Relaxed point defects in CdPbTeO6 (P312)

Each is one defect in a periodic cell, named by the atoms that it adds and removes. Nearby atoms may have rearranged, and its site needn't be the most stable one. Unless it was free, the lattice is the bulk crystal's, which may come from another functional.

One O vacancy (Cd8O47Pb8Te8), relaxed in r2SCANh:
71
Lattice="10.7839 0 0 -16.1758 -9.3391 0 -8.0879 -4.6695 -9.5302" pbc="T T T"
Cd -10.764 -9.293 -9.522
O -14.217 -9.212 -8.272
O -6.524 -7.86 -8.267
O -8.93 -6.447 -8.255
O -3.383 -6.395 -8.34
O -14.503 -12.465 -8.212
O -16.938 -11.139 -8.248
O -8.865 -9.213 -8.165
O -11.856 -7.803 -8.185
O -0.689 -4.543 -8.231
O -19.963 -12.39 -8.076
O -11.529 -11.187 -8.12
Pb -5.489 -5.963 -7.694
Pb -18.743 -10.851 -7.158
Pb -13.451 -10.893 -7.189
Te -2.751 -7.753 -7.175
Pb -10.779 -6.269 -7.153
Te -16.119 -12.49 -7.125
Te -8.043 -7.768 -7.125
Te -10.633 -12.295 -6.82
O -4.383 -7.579 -6.249
O -15.276 -11.112 -6.074
O -1.834 -6.454 -6.052
O -7.207 -6.4 -6.137
O -1.559 -3.067 -6.072
O 3.811 -3.123 -6.058
O -12.809 -9.194 -6.047
O -7.301 -9.187 -6.019
O -9.656 -7.705 -6.042
O 0.77 -4.563 -6.044
O -4.625 -4.479 -5.96
O -9.818 -10.93 -5.878
Cd -5.308 -9.169 -4.887
Cd -8.075 -4.781 -4.783
Cd -2.699 -4.756 -4.781
Cd -10.862 -9.202 -4.747
O -8.911 -9.165 -3.492
O -0.798 -4.529 -3.464
O -3.832 -3.131 -3.492
O 1.584 -3.095 -3.463
O 4.537 -1.763 -3.47
O -0.823 -1.73 -3.501
O -14.268 -9.184 -3.415
O -11.936 -7.738 -3.37
O -6.531 -7.731 -3.447
O -3.58 -6.47 -3.392
O -8.994 -6.424 -3.443
O -6.197 -4.538 -3.425
Pb -2.724 -1.577 -2.54
Te -8.145 -7.786 -2.39
Pb -5.437 -6.24 -2.356
Te -5.41 -3.13 -2.369
Te -0.024 -3.105 -2.401
Pb 2.683 -1.576 -2.418
Te -2.749 -7.804 -2.278
Pb -0.059 -6.209 -2.343
O -7.453 -9.236 -1.338
O -9.735 -7.724 -1.286
O -7.285 -6.461 -1.277
O -4.659 -4.543 -1.284
O 0.699 -4.517 -1.292
O -1.626 -3.018 -1.338
O 3.779 -3.043 -1.284
O 0.838 -1.757 -1.305
O 6.27 -1.777 -1.347
O -12.8 -9.228 -1.2
O -4.36 -7.76 -1.206
O -1.895 -6.436 -1.216
Cd 10.562 -0.079 -0.131
Cd -8.091 -4.679 -0.009
Cd 5.49 -0.022 -0.026
